Relaxed structures from a DFT study of gaseous Sb(OH); name: hydroxoantimony

They can include metastable forms and fragments. An ion may have rearranged or come apart. Learned potentials proposed many of the starting structures.

The neutral form of Sb(OH) (1 H, 1 O and 1 Sb atoms, triplet), relaxed in ωB97X-D3(BJ):
3
pbc="F F F"
Sb 0.342 -0.907 1.105
O -0.234 -0.023 -0.553
H -0.108 0.93 -0.553

The cation of Sb(OH) (1 H, 1 O and 1 Sb atoms, charge +1, doublet), relaxed in ωB97X-D3(BJ):
3
pbc="F F F"
Sb 0.348 -0.911 1.077
O -0.202 -0.025 -0.478
H -0.147 0.936 -0.599

The anion of Sb(OH) (1 H, 1 O and 1 Sb atoms, charge -1, doublet), relaxed in ωB97X-D3(BJ):
3
pbc="F F F"
Sb 0.364 -0.862 1.155
O -0.271 -0.038 -0.618
H -0.093 0.9 -0.537
